Relaxed crystal structures

AlTi3O8 (P-4m2), relaxed in r2SCAN+U:
{"group": "P-4m2", "cell": {"a": 3.732, "c": 9.607}, "sites": [["Al", "1a", 0, 0, 0], ["Ti", "1c", 0.5, 0.5, 0.5], ["Ti", "2g", 0, 0.5, 0.2456], ["O", "2e", 0, 0, 0.1968], ["O", "2f", 0.5, 0.5, 0.2917], ["O", "2g", 0, 0.5, 0.0285], ["O", "2g", 0, 0.5, 0.4534]]}

AlTi3O8 (Pmmn), relaxed in r2SCAN+U:
{"group": "Pmmn", "origin": 2, "cell": {"a": 7.491, "b": 3.736, "c": 9.547}, "sites": [["Al", "2a", 0.25, 0.25, 0.1309], ["Ti", "2b", 0.25, 0.75, 0.8777], ["Ti", "4f", 0.0033, 0.25, 0.3721], ["O", "2b", 0.25, 0.75, 0.1054], ["O", "2a", 0.25, 0.25, 0.9329], ["O", "2a", 0.25, 0.25, 0.33], ["O", "2b", 0.25, 0.75, 0.6771], ["O", "4f", 0.0041, 0.25, 0.1602], ["O", "4f", 0.0061, 0.25, 0.5818]]}

AlTi3O8 (Pmmn), relaxed in HSE06:
{"group": "Pmmn", "origin": 2, "cell": {"a": 7.458, "b": 3.723, "c": 9.535}, "sites": [["Al", "2a", 0.25, 0.25, 0.1316], ["Ti", "2b", 0.25, 0.75, 0.8739], ["Ti", "4f", 0.004, 0.25, 0.3726], ["O", "2b", 0.25, 0.75, 0.1072], ["O", "2a", 0.25, 0.25, 0.9335], ["O", "2a", 0.25, 0.25, 0.331], ["O", "2b", 0.25, 0.75, 0.6766], ["O", "4f", 0.0039, 0.25, 0.1625], ["O", "4f", 0.0059, 0.25, 0.5813]]}

AlTi3O8 (C2/m), relaxed in r2SCAN+U:
{"group": "C2/m", "cell": {"a": 7.577, "b": 7.469, "c": 9.467, "beta": 90.35}, "sites": [["Al", "4i", 0.8687, 0, 0.1262], ["Ti", "4i", 0.3915, 0, 0.1252], ["Ti", "8j", 0.8732, 0.2462, 0.3739], ["O", "4i", 0.1187, 0, 0.089], ["O", "4i", 0.6306, 0, 0.082], ["O", "8j", 0.8755, 0.2463, 0.1582], ["O", "4i", 0.8662, 0, 0.3258], ["O", "4i", 0.3822, 0, 0.3307], ["O", "8j", 0.1245, 0.2422, 0.4174]]}

AlTi3O8 (P-1), relaxed in r2SCAN+U:
{"group": "P-1", "cell": {"a": 7.58, "b": 7.492, "c": 5.408, "alpha": 69.73, "beta": 69.6, "gamma": 90.18}, "sites": [["Al", "2i", 0.8074, 0.9381, 0.2509], ["Ti", "2i", 0.3252, 0.9369, 0.2596], ["Ti", "2i", 0.8143, 0.4401, 0.2432], ["Ti", "2i", 0.311, 0.4327, 0.2556], ["O", "2i", 0.0748, 0.9572, 0.1775], ["O", "2i", 0.5888, 0.9557, 0.1627], ["O", "2i", 0.0838, 0.4555, 0.1705], ["O", "2i", 0.5817, 0.4632, 0.1687], ["O", "2i", 0.7947, 0.1674, 0.3159], ["O", "2i", 0.8026, 0.6762, 0.3183], ["O", "2i", 0.2908, 0.1623, 0.3435], ["O", "2i", 0.286, 0.6663, 0.3378]]}

GaTi3O8 (P-1), relaxed in r2SCAN+U:
{"group": "P-1", "cell": {"a": 7.647, "b": 7.53, "c": 5.488, "alpha": 70.11, "beta": 69.81, "gamma": 90.54}, "sites": [["Ga", "2i", 0.8048, 0.9368, 0.2563], ["Ti", "2i", 0.3265, 0.9342, 0.2579], ["Ti", "2i", 0.8149, 0.4414, 0.2448], ["Ti", "2i", 0.3123, 0.4367, 0.2456], ["O", "2i", 0.0793, 0.9568, 0.1801], ["O", "2i", 0.5858, 0.9569, 0.1596], ["O", "2i", 0.085, 0.4576, 0.1622], ["O", "2i", 0.5821, 0.4627, 0.1673], ["O", "2i", 0.7887, 0.1695, 0.3302], ["O", "2i", 0.7989, 0.6676, 0.3342], ["O", "2i", 0.2908, 0.1662, 0.3266], ["O", "2i", 0.2848, 0.6657, 0.3345]]}

GaTi3O8 (C2/m), relaxed in r2SCAN+U:
{"group": "C2/m", "cell": {"a": 8.791, "b": 6.504, "c": 8.802, "beta": 95.07}, "sites": [["Ga", "4i", 0.1245, 0, 0.125], ["Ti", "4i", 0.3742, 0, 0.3771], ["Ti", "4i", 0.2459, 0, 0.7591], ["Ti", "2c", 0, 0, 0.5], ["Ti", "2b", 0, 0.5, 0], ["O", "4i", 0.0989, 0, 0.9009], ["O", "4i", 0.1518, 0, 0.3509], ["O", "4i", 0.3501, 0, 0.1525], ["O", "4i", 0.402, 0, 0.5976], ["O", "8j", 0.1256, 0.3049, 0.1248], ["O", "8j", 0.3755, 0.3033, 0.3747]]}

GaTi3O8 (P-1), relaxed in r2SCAN+U:
{"group": "P-1", "cell": {"a": 7.428, "b": 6.768, "c": 7.192, "alpha": 64.33, "beta": 53.92, "gamma": 60.1}, "sites": [["Ga", "2i", 0.2019, 0.0426, 0.9519], ["Ti", "2i", 0.7072, 0.546, 0.457], ["Ti", "2i", 0.791, 0.9589, 0.5292], ["Ti", "2i", 0.2918, 0.4781, 0.0385], ["O", "2i", 0.9004, 0.0154, 0.2153], ["O", "2i", 0.4071, 0.5139, 0.7132], ["O", "2i", 0.2549, 0.1519, 0.127], ["O", "2i", 0.7623, 0.6561, 0.6134], ["O", "2i", 0.3689, 0.7123, 0.0187], ["O", "2i", 0.8834, 0.2172, 0.4902], ["O", "2i", 0.4656, 0.1194, 0.6591], ["O", "2i", 0.9682, 0.6165, 0.1505]]}

GaTi3O8 (Immm), relaxed in r2SCAN:
{"group": "Immm", "cell": {"a": 6.494, "b": 6.499, "c": 11.831}, "sites": [["Ga", "4i", 0, 0, 0.1267], ["Ti", "4i", 0, 0, 0.3739], ["Ti", "2b", 0, 0.5, 0.5], ["Ti", "2d", 0.5, 0, 0.5], ["Ti", "4j", 0.5, 0, 0.2532], ["O", "4e", 0.1986, 0, 0], ["O", "8m", 0.1989, 0, 0.2523], ["O", "4f", 0.3047, 0.5, 0], ["O", "8l", 0, 0.3037, 0.1239], ["O", "8l", 0, 0.3043, 0.3758]]}

ScTi3O8 (P-1), relaxed in r2SCAN+U:
{"group": "P-1", "cell": {"a": 7.626, "b": 7.782, "c": 5.574, "alpha": 69.65, "beta": 69.91, "gamma": 90.17}, "sites": [["Sc", "2i", 0.8111, 0.939, 0.2554], ["Ti", "2i", 0.3141, 0.9289, 0.2388], ["Ti", "2i", 0.8104, 0.4331, 0.2558], ["Ti", "2i", 0.3137, 0.4522, 0.2465], ["O", "2i", 0.0932, 0.9767, 0.1685], ["O", "2i", 0.5719, 0.9888, 0.1723], ["O", "2i", 0.088, 0.4572, 0.1554], ["O", "2i", 0.5795, 0.4449, 0.174], ["O", "2i", 0.7903, 0.1743, 0.3571], ["O", "2i", 0.7872, 0.6517, 0.3592], ["O", "2i", 0.3012, 0.1781, 0.2853], ["O", "2i", 0.2992, 0.6697, 0.3162]]}

AlTi3O8 (P-1), no spin, relaxed in r2SCAN+U:
{"group": "P-1", "cell": {"a": 7.646, "b": 7.424, "c": 5.484, "alpha": 70.75, "beta": 70.18, "gamma": 90.84}, "sites": [["Al", "2i", 0.789, 0.9289, 0.2798], ["Ti", "2i", 0.3374, 0.9289, 0.2606], ["Ti", "2i", 0.8146, 0.4434, 0.246], ["Ti", "2i", 0.3133, 0.4361, 0.2431], ["O", "2i", 0.0456, 0.9968, 0.1079], ["O", "2i", 0.5918, 0.9515, 0.1566], ["O", "2i", 0.084, 0.4511, 0.1582], ["O", "2i", 0.5809, 0.4674, 0.1667], ["O", "2i", 0.7618, 0.1661, 0.341], ["O", "2i", 0.7845, 0.665, 0.3485], ["O", "2i", 0.2831, 0.1593, 0.3355], ["O", "2i", 0.2703, 0.6695, 0.3269]]}

AlTi3O8 (P2/m), relaxed in r2SCAN+U:
{"group": "P2/m", "cell": {"a": 4.548, "b": 2.94, "c": 9.115, "beta": 90.05}, "sites": [["Al", "1a", 0, 0, 0], ["Ti", "1c", 0, 0, 0.5], ["Ti", "2n", 0.4947, 0.5, 0.7622], ["O", "2m", 0.2964, 0, 0.1459], ["O", "2m", 0.3038, 0, 0.6558], ["O", "2n", 0.1926, 0.5, 0.9048], ["O", "2n", 0.1984, 0.5, 0.4018]]}
